Relaxed structures: CuAu(101) on TeO2(100) (paratellurite structure)

The metal film is strained to fit the substrate, and the learned potential PET-MAD placed it. DFT then relaxed the substrate's upper half and the film's two nearest planes, with the rest of the film rigid.

The substrate's slab alone (32 O and 16 Te atoms), relaxed in r2SCAN+rVV10:
48
Lattice="4.7876 7.63 0 -4.7876 7.63 0 0 0 29.6131" pbc="T T F"
Te -2.52 5.615 5.5
Te 2.268 5.615 5.5
O 0.797 4.493 5.656
O 0.797 12.123 5.656
O -3.152 7.189 6.24
O 1.636 7.189 6.24
O -0.763 2.267 6.436
O -0.762 9.897 6.436
O -1.504 5.097 7.035
O -1.504 12.727 7.035
Te -0.168 3.647 7.432
Te -0.168 11.277 7.432
Te -4.69 7.699 7.74
Te 0.097 7.699 7.74
O -3.539 9.084 8.291
O 1.249 9.084 8.291
O 0.726 6.246 8.774
O 0.726 13.876 8.774
O -1.657 3.333 8.88
O -1.657 10.963 8.88
O -1.153 8.119 9.389
O 3.635 8.119 9.389
Te -2.279 9.537 9.929
Te 2.509 9.538 9.929
Te -2.542 5.705 10.098
Te 2.246 5.705 10.098
O 1.061 4.333 10.658
O 1.061 11.963 10.658
O -3.13 7.153 11.144
O 1.658 7.153 11.144
O -0.753 2.427 11.313
O -0.753 10.057 11.313
O -1.33 5.248 11.778
O -1.33 12.878 11.778
Te -0.131 3.91 12.329
Te -0.131 11.54 12.329
Te -4.622 7.468 12.583
Te 0.165 7.468 12.583
O -3.262 8.884 12.997
O 1.526 8.884 12.997
O 0.724 6.053 13.555
O 0.724 13.683 13.555
O -1.666 3.372 13.848
O -1.666 11.002 13.848
O -0.773 8.312 14.364
O 4.015 8.312 14.364
Te -2.27 9.4 14.545
Te 2.518 9.4 14.545

The strained film alone (24 Au and 24 Cu atoms), relaxed in r2SCAN+rVV10:
48
Lattice="4.7876 7.63 0 -4.7876 7.63 0 0 0 29.6131" pbc="T T F"
Au -0.522 2.55 16.618
Au 1.872 6.365 16.618
Au -0.522 7.637 16.618
Au -2.916 8.909 16.618
Au 1.872 11.452 16.618
Au -0.522 12.724 16.618
Cu 1.898 3.835 16.714
Cu -0.496 5.106 16.714
Cu -2.89 6.378 16.714
Cu 4.292 7.65 16.714
Cu 1.898 8.921 16.714
Cu -0.496 10.193 16.714
Cu 0.473 1.533 18.914
Cu 2.866 5.348 18.914
Cu 0.473 6.619 18.914
Cu -1.921 7.891 18.914
Cu 2.866 10.434 18.914
Cu 0.473 11.706 18.914
Au 0.479 4.076 18.99
Au -1.915 5.348 18.99
Au 2.872 7.891 18.99
Au 0.479 9.163 18.99
Au -1.915 10.435 18.99
Au 0.479 14.25 18.99
Au -0.853 1.952 21.235
Cu 1.541 3.224 21.235
Cu -0.853 4.496 21.235
Cu -3.247 5.767 21.235
Au 1.541 5.767 21.235
Au -0.853 7.039 21.235
Cu 3.935 7.039 21.235
Au -3.247 8.311 21.235
Cu 1.541 8.311 21.235
Cu -0.853 9.582 21.235
Au 1.541 10.854 21.235
Au -0.853 12.126 21.235
Cu 0.089 0.91 23.451
Au 0.089 3.453 23.451
Au -2.305 4.725 23.451
Cu 2.483 4.725 23.451
Cu 0.089 5.997 23.451
Cu -2.305 7.268 23.451
Au 2.483 7.268 23.451
Au 0.089 8.54 23.451
Au -2.305 9.812 23.451
Cu 2.483 9.812 23.451
Cu 0.089 11.083 23.451
Au 0.089 13.627 23.451
